Relaxed structures from a DFT study of interstitial H in amorphous InGaZnO4 of low density (5.24 g/cm³)

They can include metastable forms and reference structures, such as a clean host or a free molecule. Learned potentials proposed many of the starting structures, and made any amorphous part.

A periodic cell (24 Ga, 1 H, 24 In, 96 O and 24 Zn atoms, charge +1), relaxed in r2SCAN:
169
Lattice="13.1051 0 0 0 13.1051 0 0 0 13.1051" pbc="T T T"
Zn 10.704 4.557 0.104
Ga 9.714 7.667 0.147
O 5.705 12.635 0.064
Zn 4.977 1.936 0.154
O 0.28 10.464 0.222
O 5.176 4.087 0.332
O 1.321 5.439 0.306
O 11.459 8.167 0.331
O 9.345 5.915 0.538
Zn 7.568 10.131 0.544
In 2.553 7.117 0.608
O 5.672 9.477 0.586
Ga 4.679 11.073 0.578
Zn 12.446 12.072 0.645
O 3.17 1.401 0.762
O 2.864 11.336 0.841
O 10.795 0.05 0.951
O 6.631 6.647 1.155
O 8.761 8.783 1.246
O 8.12 11.882 1.261
O 10.193 3.223 1.531
O 6.35 2.014 1.591
Ga 0.486 4.33 1.573
O 12.009 5.409 1.73
In 1.519 0.8 1.835
Zn 11.496 1.75 1.817
Ga 8.124 5.984 1.912
Zn 5.505 8.019 1.87
In 12.549 7.455 2.012
O 1.305 8.258 1.956
Zn 1.426 10.329 1.984
O 0.232 2.514 2.076
Ga 5.629 3.736 2.055
In 6.484 13.015 2.168
O 3.796 7.02 2.287
Ga 9.527 12.621 2.285
In 8.398 2.622 2.421
O 5.078 11.468 2.48
O 0.299 12.142 2.461
O 7.295 4.404 2.558
Zn 9.943 9.296 2.616
O 8.276 0.703 3.084
O 1.277 5.073 3.175
In 10.766 4.666 3.275
O 4.422 3.812 3.392
Zn 3.223 5.385 3.446
O 9.206 6.193 3.39
O 11.407 8.388 3.437
O 10.167 11.192 3.352
O 10.96 0.829 3.483
H 12.713 2.778 3.544
O 2.481 0.669 3.646
O 2.539 10.245 3.6
O 5.587 8.572 3.813
In 3.322 8.384 3.899
In 3.633 12.085 3.931
Zn 5.887 10.425 4.04
O 5.392 0.576 4.064
In 12.186 12.36 4.125
O 9.272 3.436 4.205
O 7.369 11.572 4.228
O 12.235 3.291 4.252
O 8.764 8.871 4.41
Zn 8.149 4.947 4.698
Ga 8.914 10.712 4.694
Ga 0.453 4.583 4.787
O 11.809 5.792 4.813
In 4.696 2.366 4.928
Zn 7.067 7.944 4.942
Zn 10.446 1.96 5.003
O 3.338 6.634 4.979
In 10.362 7.469 5.017
Ga 1.746 1.42 5.178
O 1.898 3.268 5.215
In 7.149 0.311 5.3
O 6.737 6.039 5.392
O 4.488 10.908 5.441
O 0.265 0.474 5.542
Zn 4.826 5.937 5.943
O 9.064 0.806 5.993
O 6.679 2.352 5.971
O 11.605 11.721 5.952
O 3.315 1.093 6.135
O 9.417 5.896 6.176
O 4.346 3.986 6.319
O 8.931 10.985 6.479
O 0.376 4.745 6.648
O 10.509 2.972 6.73
In 11.259 4.867 6.708
Ga 2.498 3.993 6.87
O 10.535 8.581 6.941
Zn 10.034 12.506 6.904
O 7.423 8.338 6.952
O 6.255 12.574 7.038
Ga 4.815 11.418 7.137
Ga 12.865 12.624 7.136
In 8.582 2.494 7.273
In 7.723 6.224 7.397
Ga 8.892 9.4 7.402
Zn 5.742 3.349 7.493
O 2.659 5.568 7.792
O 5.45 6.535 7.814
O 0.278 10.952 7.839
Ga 2.834 0.892 7.92
In 12.231 9.305 7.961
O 7.444 4.187 8.07
O 11.317 0.054 8.207
Zn 0.665 5.962 8.175
Zn 5.685 8.385 8.181
O 1.11 0.285 8.292
O 2.372 2.724 8.276
O 0.568 7.865 8.266
O 3.776 12.439 8.339
O 5.209 10.17 8.43
Ga 6.23 0.384 8.603
O 5.061 1.835 8.614
O 11.502 5.674 8.6
O 7.918 1.076 8.708
Ga 4.026 5.932 8.935
O 8.469 10.084 9.044
O 12.404 2.878 9.152
O 8.648 6.623 9.286
Ga 11.32 1.426 9.361
Zn 1.179 11.714 9.375
Ga 1.069 3.172 9.498
O 9.801 2.602 9.618
O 4.941 4.509 9.706
Zn 11.02 4.139 9.762
O 3.542 7.516 9.759
O 11.174 9.074 9.845
Zn 6.686 10.432 9.775
O 1.057 4.968 9.936
Zn 7.054 4.649 9.96
In 10.755 7.015 10.011
In 1.546 8.072 10.1
Ga 5.101 2.756 10.241
Zn 4.186 11.804 10.153
O 6.119 12.424 10.153
O 6.311 8.455 10.258
Ga 8.316 1.797 10.371
O 0.831 10.063 10.498
Ga 7.69 7.343 10.688
O 6.913 2.881 10.799
In 9.511 10.143 10.775
O 2.369 12.329 10.846
O 1.24 2.269 11.083
O 12.917 7.374 11.131
O 11.492 0.99 11.172
O 10.997 5.311 11.332
O 4.382 1.676 11.447
O 6.995 5.839 11.467
O 9.213 8.072 11.503
In 4.542 8.468 11.457
O 8.478 0.473 11.646
O 4.283 10.535 11.621
In 0.071 5.358 11.706
O 7.658 10.726 11.694
In 12.326 9.375 11.858
Ga 7.008 12.458 11.873
In 2.515 0.918 11.981
O 10.885 11.047 11.963
Ga 12.806 1.912 12.065
O 2.398 8.498 12.125
In 2.088 10.628 12.15
Zn 10.261 12.914 12.161
O 4.364 6.77 12.589
O 12.474 3.573 12.806
Ga 5.792 5.702 12.865
O 0.482 0.531 13.069

A periodic cell (24 Ga, 1 H, 24 In, 96 O and 24 Zn atoms, charge +1), relaxed in HSE06:
169
Lattice="13.1051 0 0 0 13.1051 0 0 0 13.1051" pbc="T T T"
Zn 10.7 4.551 0.092
Ga 9.697 7.67 0.137
O 5.712 12.614 0.052
Zn 4.938 2.003 0.163
O 0.28 10.479 0.198
O 1.331 5.43 0.315
O 11.434 8.179 0.317
O 5.147 4.112 0.372
O 9.341 5.919 0.529
Zn 7.567 10.131 0.536
In 2.535 7.13 0.612
O 5.682 9.494 0.614
Ga 4.688 11.07 0.578
Zn 12.481 12.093 0.658
O 3.16 1.377 0.756
O 2.877 11.284 0.831
O 10.798 0.039 0.949
O 6.618 6.632 1.184
O 8.757 8.78 1.24
O 8.101 11.885 1.251
O 10.189 3.232 1.527
O 6.338 2.027 1.588
Ga 0.504 4.365 1.612
O 12.021 5.422 1.735
In 1.513 0.845 1.845
Zn 11.487 1.76 1.815
Ga 8.127 5.976 1.901
Zn 5.495 8.024 1.869
O 1.257 8.26 1.9
In 12.514 7.475 1.989
Zn 1.439 10.309 1.973
O 0.234 2.546 2.067
Ga 5.636 3.743 2.079
In 6.48 13.04 2.146
O 3.765 7.066 2.301
Ga 9.514 12.609 2.257
In 8.408 2.63 2.417
O 7.306 4.396 2.549
O 5.071 11.511 2.482
O 0.321 12.17 2.468
Zn 9.927 9.3 2.619
O 8.286 0.713 3.036
O 1.287 5.072 3.216
In 10.769 4.683 3.268
O 10.153 11.2 3.335
O 4.437 3.826 3.419
O 9.208 6.199 3.371
O 11.395 8.386 3.425
O 10.98 0.853 3.485
H 12.712 2.812 3.531
Zn 3.228 5.415 3.464
O 2.486 0.677 3.646
O 2.549 10.231 3.604
O 5.6 8.603 3.823
In 3.373 8.408 3.938
In 3.614 12.084 3.912
Zn 5.885 10.465 4.027
O 5.415 0.595 4.064
In 12.203 12.401 4.113
O 12.237 3.316 4.238
O 9.279 3.453 4.184
O 7.386 11.584 4.241
O 8.776 8.881 4.422
Zn 8.171 4.974 4.691
Ga 8.928 10.724 4.694
Ga 0.439 4.593 4.816
O 11.777 5.805 4.804
In 4.732 2.364 4.932
Zn 7.078 7.949 4.943
Zn 10.432 1.98 4.997
O 3.37 6.665 4.994
In 10.371 7.482 5.013
Ga 1.758 1.426 5.181
In 7.146 0.305 5.303
O 1.868 3.274 5.268
O 6.745 6.046 5.395
O 4.48 10.949 5.432
O 0.299 0.457 5.542
O 11.603 11.749 5.913
O 9.054 0.811 5.98
O 6.689 2.341 5.977
Zn 4.84 5.929 5.954
O 3.321 1.123 6.142
O 9.408 5.925 6.169
O 4.375 3.969 6.321
O 8.951 10.977 6.479
O 10.473 3 6.723
O 0.296 4.77 6.652
In 11.229 4.887 6.705
Ga 2.558 3.936 6.89
O 10.546 8.581 6.933
Zn 10.038 12.516 6.889
O 7.437 8.327 6.957
O 6.266 12.576 7.042
Ga 4.824 11.427 7.132
Ga 12.854 12.6 7.124
In 8.574 2.484 7.267
In 7.723 6.217 7.392
Ga 8.903 9.395 7.39
Zn 5.764 3.336 7.507
O 2.662 5.514 7.793
O 5.444 6.535 7.816
O 0.217 10.925 7.849
Ga 2.813 0.86 7.909
In 12.232 9.252 7.985
O 7.462 4.187 8.061
O 11.32 0.061 8.192
Zn 0.677 5.941 8.168
Zn 5.709 8.386 8.171
O 1.111 0.234 8.275
O 2.372 2.686 8.293
O 0.581 7.843 8.285
O 3.791 12.444 8.335
O 5.219 10.17 8.407
Ga 6.249 0.379 8.606
O 5.101 1.833 8.63
O 11.444 5.67 8.602
O 7.931 1.082 8.711
Ga 4.027 5.918 8.928
O 8.475 10.056 9.038
O 12.415 2.854 9.164
O 8.598 6.587 9.304
Ga 11.327 1.409 9.369
Zn 1.149 11.688 9.38
Ga 1.073 3.164 9.509
O 9.822 2.581 9.654
O 4.949 4.5 9.694
Zn 11.039 4.124 9.763
O 3.515 7.476 9.77
Zn 6.689 10.426 9.771
O 1.038 4.954 9.944
O 11.169 9.012 9.854
Zn 7.065 4.65 9.964
In 10.702 6.982 10.017
In 1.535 8.054 10.12
O 6.126 12.418 10.15
Ga 5.119 2.753 10.245
Zn 4.187 11.802 10.153
O 6.289 8.45 10.255
Ga 8.326 1.79 10.378
O 0.833 10.044 10.501
Ga 7.654 7.336 10.697
O 6.929 2.882 10.801
In 9.508 10.109 10.761
O 2.37 12.32 10.855
O 1.251 2.252 11.083
O 11.522 0.954 11.167
O 12.951 7.369 11.18
O 11.003 5.319 11.327
In 4.515 8.453 11.432
O 4.364 1.714 11.457
O 6.959 5.842 11.482
O 9.182 8.057 11.497
O 8.481 0.46 11.64
O 4.282 10.51 11.602
In 0.073 5.355 11.717
O 7.671 10.718 11.68
In 12.328 9.369 11.859
O 10.879 11.022 11.914
Ga 7.017 12.443 11.87
In 2.517 0.909 11.979
Ga 12.812 1.911 12.053
O 2.403 8.494 12.121
In 2.095 10.613 12.143
Zn 10.273 12.893 12.151
O 4.365 6.804 12.623
O 12.454 3.57 12.764
Ga 5.773 5.714 12.886
O 0.49 0.558 13.085

A periodic cell (24 Ga, 24 In, 96 O and 24 Zn atoms), relaxed in r2SCAN:
168
Lattice="13.1051 0 0 0 13.1051 0 0 0 13.1051" pbc="T T T"
Zn 5.025 1.815 0.134
Zn 10.714 4.539 0.142
Ga 9.71 7.655 0.14
O 5.714 12.634 0.057
O 0.268 10.475 0.232
O 5.176 4.055 0.302
O 1.323 5.453 0.288
O 11.448 8.172 0.334
O 9.351 5.9 0.533
Zn 7.566 10.129 0.543
In 2.546 7.126 0.601
O 5.667 9.465 0.572
Ga 4.68 11.067 0.569
Zn 12.437 12.088 0.698
O 3.232 1.305 0.757
O 2.868 11.306 0.853
O 10.802 13.098 0.962
O 6.627 6.638 1.13
O 8.747 8.767 1.238
O 8.123 11.864 1.282
O 6.369 1.978 1.574
O 10.25 3.258 1.645
Ga 0.546 4.397 1.619
O 12.038 5.442 1.748
In 1.552 0.784 1.821
O 0.431 2.575 1.906
Ga 8.111 5.961 1.893
Zn 5.506 8.007 1.858
Ga 5.631 3.685 2.019
In 12.534 7.487 2.03
O 1.306 8.264 1.967
Zn 1.418 10.333 1.995
In 6.506 12.994 2.182
O 3.794 7.01 2.276
Ga 9.565 12.648 2.276
Zn 11.739 2.076 2.371
In 8.443 2.621 2.466
O 7.291 4.377 2.515
O 5.089 11.452 2.472
O 0.317 12.127 2.498
Zn 9.917 9.319 2.6
O 8.283 0.697 3.092
O 1.301 5.071 3.225
In 10.752 4.739 3.326
O 4.433 3.795 3.371
O 9.155 6.22 3.387
O 11.384 8.437 3.432
O 10.158 11.196 3.365
O 10.938 0.789 3.545
Zn 3.243 5.376 3.461
O 2.494 0.631 3.641
O 2.539 10.237 3.612
O 5.579 8.568 3.796
In 3.311 8.373 3.882
In 3.65 12.062 3.926
Zn 5.892 10.411 4.044
O 5.388 0.573 4.065
In 12.167 12.308 4.141
O 12.079 3.299 4.192
O 7.351 11.583 4.233
O 9.216 3.454 4.272
O 8.735 8.892 4.416
Ga 0.427 4.338 4.717
Zn 8.116 4.967 4.711
Ga 8.901 10.733 4.695
O 11.757 5.902 4.847
In 4.657 2.356 4.922
Zn 7.049 7.942 4.94
Zn 10.514 2.042 5.049
O 3.346 6.642 4.977
In 10.334 7.509 5.026
Ga 1.744 1.331 5.178
O 1.904 3.167 5.19
In 7.148 0.326 5.3
O 6.696 6.047 5.396
O 4.497 10.897 5.449
O 0.254 0.417 5.553
O 9.062 0.836 5.993
O 6.638 2.352 5.981
Zn 4.796 5.926 5.968
O 11.582 11.686 5.981
O 3.314 1.04 6.143
O 9.373 5.914 6.185
O 4.286 3.977 6.312
O 8.9 11.009 6.482
O 0.413 4.686 6.585
In 11.252 4.886 6.653
O 10.497 2.999 6.809
Ga 2.414 3.994 6.857
O 10.502 8.604 6.944
Zn 10.02 12.53 6.902
O 7.391 8.349 6.952
O 6.25 12.582 7.041
Ga 4.81 11.426 7.143
In 8.549 2.52 7.247
Ga 12.847 12.604 7.158
In 7.693 6.231 7.4
Ga 8.858 9.419 7.395
Zn 5.691 3.352 7.487
O 2.633 5.568 7.792
O 5.425 6.528 7.829
O 0.283 10.935 7.843
Ga 2.823 0.892 7.93
In 12.216 9.302 7.951
O 7.398 4.192 8.067
Zn 0.626 5.941 8.149
O 11.306 0.054 8.219
Zn 5.657 8.38 8.189
O 1.101 0.274 8.302
O 2.346 2.721 8.278
O 0.549 7.854 8.259
O 3.768 12.437 8.35
O 5.196 10.169 8.431
Ga 6.228 0.397 8.602
O 5.04 1.834 8.615
O 11.525 5.675 8.557
O 7.909 1.105 8.703
Ga 3.991 5.923 8.944
O 8.442 10.093 9.04
O 12.403 2.865 9.147
O 8.635 6.634 9.276
Ga 11.32 1.418 9.396
Zn 1.177 11.706 9.383
Ga 1.056 3.166 9.525
O 9.812 2.599 9.672
Zn 11.034 4.142 9.746
O 4.908 4.503 9.72
O 3.527 7.519 9.759
O 11.159 9.061 9.825
Zn 6.662 10.429 9.782
O 1.037 4.971 9.933
Zn 7.029 4.639 9.957
In 10.742 7.01 9.974
In 1.529 8.068 10.096
O 6.12 12.43 10.148
Ga 5.085 2.75 10.248
Zn 4.183 11.829 10.17
O 6.298 8.447 10.257
Ga 8.315 1.798 10.378
O 0.822 10.06 10.503
Ga 7.679 7.336 10.689
O 6.897 2.872 10.8
In 9.495 10.132 10.761
O 2.364 12.327 10.848
O 1.218 2.29 11.125
O 12.921 7.385 11.144
O 11.517 0.95 11.19
O 10.965 5.346 11.296
O 4.378 1.637 11.428
O 6.98 5.83 11.458
O 9.194 8.071 11.503
In 4.535 8.473 11.464
O 8.483 0.462 11.639
O 4.283 10.544 11.625
In 0.037 5.359 11.703
O 7.642 10.715 11.69
In 12.312 9.383 11.864
O 10.872 11.025 11.93
Ga 7.017 12.452 11.867
In 2.495 0.926 11.982
Ga 12.783 1.9 12.137
O 2.4 8.511 12.126
In 2.072 10.637 12.159
Zn 10.27 12.908 12.206
O 4.354 6.76 12.576
O 12.39 3.593 12.727
Ga 5.774 5.681 12.857
O 0.519 0.496 13.061

A periodic cell (24 Ga, 24 In, 96 O and 24 Zn atoms), relaxed in HSE06:
168
Lattice="13.1051 0 0 0 13.1051 0 0 0 13.1051" pbc="T T T"
O 5.713 12.617 0.041
Zn 4.981 1.89 0.14
Zn 10.72 4.537 0.138
Ga 9.693 7.658 0.13
O 0.269 10.489 0.201
O 5.148 4.073 0.344
O 1.342 5.454 0.3
O 11.42 8.188 0.317
O 9.353 5.903 0.525
Zn 7.551 10.115 0.527
In 2.529 7.151 0.606
O 5.66 9.473 0.583
Ga 4.684 11.07 0.561
O 3.217 1.281 0.747
Zn 12.46 12.1 0.707
O 2.876 11.268 0.841
O 10.778 13.026 0.939
O 6.612 6.612 1.167
O 8.737 8.761 1.232
O 8.073 11.847 1.276
O 6.347 1.985 1.567
O 10.267 3.286 1.657
Ga 0.58 4.443 1.663
In 1.546 0.825 1.824
O 12.062 5.463 1.764
O 0.453 2.621 1.904
Ga 8.119 5.945 1.884
Zn 5.496 8.008 1.855
O 1.257 8.275 1.91
Ga 5.649 3.685 2.045
In 12.501 7.516 2.002
Zn 1.429 10.324 1.983
Ga 9.528 12.607 2.225
In 6.49 13.026 2.157
O 3.762 7.065 2.293
Zn 11.769 2.145 2.417
In 8.482 2.623 2.471
O 7.321 4.353 2.496
O 5.081 11.491 2.471
O 0.331 12.149 2.499
Zn 9.888 9.311 2.613
O 8.297 0.7 3.027
In 10.763 4.774 3.332
O 1.325 5.084 3.268
O 10.14 11.202 3.348
O 4.46 3.818 3.401
O 9.157 6.224 3.373
O 11.364 8.425 3.423
O 10.966 0.831 3.542
Zn 3.263 5.415 3.476
O 2.497 0.633 3.632
O 2.549 10.226 3.615
O 5.6 8.6 3.8
In 3.369 8.405 3.928
In 3.632 12.06 3.907
Zn 5.895 10.454 4.026
O 5.403 0.597 4.063
In 12.168 12.351 4.119
O 12.089 3.343 4.192
O 7.368 11.6 4.248
O 9.231 3.473 4.262
O 8.747 8.903 4.435
Ga 0.438 4.35 4.745
Zn 8.14 4.993 4.708
Ga 8.915 10.749 4.701
In 4.678 2.361 4.929
O 11.736 5.92 4.87
Zn 7.057 7.945 4.942
Zn 10.502 2.055 5.048
O 3.383 6.678 4.994
In 10.344 7.526 5.04
Ga 1.754 1.328 5.173
O 1.887 3.161 5.221
In 7.132 0.324 5.304
O 6.702 6.05 5.397
O 4.492 10.933 5.438
O 0.283 0.395 5.547
O 11.564 11.725 5.934
O 9.039 0.843 5.977
O 6.639 2.347 5.987
Zn 4.806 5.912 5.984
O 3.318 1.051 6.141
O 9.367 5.937 6.187
O 4.292 3.962 6.319
O 8.913 11.003 6.486
O 0.389 4.691 6.597
In 11.237 4.891 6.655
O 10.464 3.019 6.803
Ga 2.433 3.958 6.875
O 10.513 8.607 6.947
Zn 10.011 12.546 6.889
O 7.403 8.336 6.957
O 6.256 12.585 7.045
Ga 4.814 11.435 7.137
Ga 12.826 12.58 7.137
In 8.532 2.515 7.233
In 7.687 6.222 7.392
Ga 8.865 9.414 7.385
Zn 5.697 3.344 7.5
O 2.64 5.527 7.804
O 5.424 6.528 7.835
O 0.21 10.91 7.849
Ga 2.794 0.859 7.911
In 12.221 9.242 7.988
O 7.408 4.191 8.058
O 11.302 0.062 8.201
Zn 0.637 5.924 8.153
Zn 5.675 8.382 8.183
O 1.092 0.224 8.279
O 2.336 2.684 8.282
O 0.571 7.833 8.283
O 3.769 12.437 8.341
O 5.206 10.171 8.408
Ga 6.251 0.396 8.604
O 5.076 1.83 8.629
O 11.485 5.667 8.555
O 7.927 1.113 8.702
Ga 3.999 5.913 8.945
O 8.448 10.06 9.037
O 12.411 2.841 9.145
O 8.577 6.592 9.295
Ga 11.324 1.402 9.398
Zn 1.144 11.682 9.38
Ga 1.057 3.151 9.531
O 9.835 2.585 9.715
O 4.919 4.492 9.709
Zn 11.063 4.125 9.759
O 3.519 7.486 9.78
O 11.153 8.976 9.838
Zn 6.667 10.428 9.775
O 1.018 4.949 9.94
Zn 7.038 4.636 9.962
In 10.662 6.965 9.961
In 1.54 8.056 10.117
O 6.127 12.427 10.142
Ga 5.102 2.744 10.248
Zn 4.182 11.829 10.163
O 6.276 8.447 10.259
Ga 8.327 1.791 10.383
O 0.83 10.041 10.496
Ga 7.635 7.326 10.702
In 9.491 10.089 10.749
O 6.912 2.869 10.801
O 2.359 12.32 10.851
O 1.222 2.267 11.119
O 11.543 0.918 11.179
O 12.998 7.386 11.216
O 10.982 5.365 11.288
O 4.351 1.679 11.436
O 6.943 5.828 11.475
O 9.153 8.053 11.499
In 4.521 8.47 11.461
O 8.483 0.446 11.63
O 4.287 10.534 11.606
In 0.052 5.362 11.715
O 7.654 10.708 11.676
In 12.322 9.368 11.859
O 10.882 10.996 11.854
Ga 7.021 12.438 11.863
In 2.493 0.913 11.976
Ga 12.784 1.899 12.123
O 2.424 8.524 12.129
In 2.077 10.63 12.149
Zn 10.283 12.874 12.174
O 4.355 6.792 12.616
O 12.371 3.591 12.674
Ga 5.751 5.686 12.881
O 0.517 0.523 13.08

A periodic cell (24 Ga, 1 H, 24 In, 96 O and 24 Zn atoms, charge +1), relaxed in r2SCAN:
169
Lattice="13.1051 0 0 0 13.1051 0 0 0 13.1051" pbc="T T T"
O 5.717 12.653 0.027
Zn 4.969 2.018 0.134
Zn 10.681 4.547 0.133
Ga 9.691 7.68 0.156
O 0.279 10.475 0.233
O 5.162 4.107 0.343
O 1.315 5.417 0.322
O 11.433 8.172 0.355
O 9.329 5.92 0.521
O 5.657 9.48 0.547
Zn 7.562 10.162 0.541
Ga 4.679 11.096 0.543
In 2.532 7.116 0.601
Zn 12.433 12.099 0.627
O 3.217 1.369 0.755
O 2.872 11.355 0.833
O 10.809 0.12 0.956
O 6.637 6.672 1.129
O 8.739 8.805 1.257
O 8.118 11.911 1.271
O 6.347 2.057 1.582
O 10.171 3.276 1.642
Ga 0.517 4.381 1.665
In 1.516 0.84 1.794
O 12.013 5.426 1.754
O 0.297 2.562 1.911
Ga 8.119 5.994 1.905
Zn 5.5 8.03 1.86
Zn 11.574 1.907 2.034
O 1.293 8.254 1.971
Zn 1.411 10.343 1.966
Ga 5.613 3.757 2.073
In 12.518 7.475 2.051
In 6.45 13.066 2.102
O 3.789 7.031 2.275
Ga 9.53 12.701 2.271
O 0.291 12.158 2.431
In 8.387 2.667 2.53
O 5.09 11.493 2.452
O 7.263 4.446 2.587
Zn 9.917 9.341 2.618
O 8.207 0.718 3.093
O 1.281 5.06 3.251
O 4.371 3.833 3.375
In 10.769 4.7 3.355
O 9.193 6.237 3.382
O 11.384 8.466 3.444
O 10.142 11.248 3.356
O 10.883 0.817 3.508
Zn 3.21 5.426 3.47
O 2.385 0.634 3.642
O 2.53 10.274 3.576
O 5.57 8.605 3.79
In 3.287 8.407 3.866
In 3.621 12.11 3.899
O 5.3 0.622 4.025
Zn 5.853 10.454 4.024
In 12.139 12.355 4.037
O 12.068 3.318 4.309
O 9.185 3.475 4.335
O 7.318 11.594 4.325
O 8.754 8.952 4.463
Zn 8.114 5.052 4.699
Ga 8.884 10.798 4.698
Ga 0.424 4.349 4.758
In 4.533 2.384 4.916
O 11.768 5.924 4.865
O 3.32 6.691 4.983
In 10.354 7.527 5.038
Zn 7.046 8.031 4.956
Zn 10.595 2.057 5.057
In 7.086 0.412 5.208
Ga 1.632 1.32 5.182
O 1.883 3.145 5.216
O 6.695 6.138 5.399
O 4.471 10.956 5.435
O 0.113 0.416 5.559
O 11.821 11.404 5.835
O 9.007 0.878 5.932
O 6.572 2.408 5.918
Zn 4.787 5.986 5.954
O 3.225 1.003 6.117
H 10.898 11.174 6.073
O 9.374 5.95 6.196
O 4.25 4.025 6.292
O 9.264 11.08 6.471
O 0.45 4.711 6.622
In 11.259 4.895 6.659
O 10.496 3.007 6.84
Ga 2.4 4.018 6.88
In 8.489 2.647 7.042
O 7.425 8.459 6.985
O 10.53 8.607 6.986
O 6.33 12.577 7.013
Ga 4.824 11.484 7.118
Ga 12.745 12.605 7.173
In 7.688 6.311 7.39
Ga 8.92 9.488 7.408
Zn 9.391 12.811 7.426
Zn 5.663 3.436 7.465
O 2.649 5.575 7.842
O 5.437 6.592 7.816
Ga 2.737 0.871 7.901
O 7.408 4.238 8.002
In 12.24 9.236 8.046
O 0.099 10.995 7.992
O 11.176 0.097 8.108
Zn 0.641 5.952 8.191
Zn 5.619 8.436 8.218
O 1.015 0.287 8.283
O 2.381 2.71 8.286
O 0.622 7.864 8.301
O 3.778 12.494 8.322
O 5.21 10.242 8.433
Ga 6.308 0.416 8.565
O 8.091 0.997 8.588
O 5.173 1.862 8.571
O 11.534 5.702 8.562
Ga 4.029 5.955 8.953
O 8.531 10.325 9
O 12.446 2.875 9.111
Ga 11.351 1.438 9.331
O 8.601 6.636 9.293
Zn 1.094 11.748 9.447
Ga 1.094 3.182 9.53
O 4.971 4.503 9.644
O 9.882 2.611 9.716
Zn 11.089 4.151 9.753
O 3.588 7.552 9.78
Zn 6.709 10.475 9.758
Zn 7.089 4.651 9.922
O 11.146 9.029 9.894
O 1.038 4.975 9.961
In 10.687 6.992 9.989
Zn 4.196 11.823 10.113
O 6.149 12.476 10.118
Ga 5.136 2.752 10.199
In 1.583 8.061 10.153
Ga 8.387 1.776 10.307
O 6.324 8.508 10.254
O 0.825 10.05 10.527
O 6.967 2.849 10.692
Ga 7.653 7.347 10.713
In 9.503 10.15 10.795
O 2.37 12.349 10.817
O 11.592 0.865 11.092
O 1.251 2.291 11.114
O 12.988 7.38 11.205
O 10.963 5.365 11.301
O 4.391 1.72 11.425
O 6.962 5.826 11.446
O 9.158 8.095 11.521
In 4.575 8.517 11.511
O 8.516 0.453 11.586
O 4.293 10.588 11.605
In 0.035 5.348 11.734
O 7.646 10.739 11.687
Ga 7.023 12.484 11.844
In 12.328 9.353 11.892
In 2.534 0.928 11.972
O 10.885 11.032 11.988
Ga 12.794 1.883 12.059
In 2.082 10.661 12.149
O 2.442 8.543 12.16
Zn 10.3 12.931 12.166
O 4.353 6.774 12.575
O 12.316 3.547 12.662
Ga 5.779 5.714 12.864
O 0.519 0.502 13.028
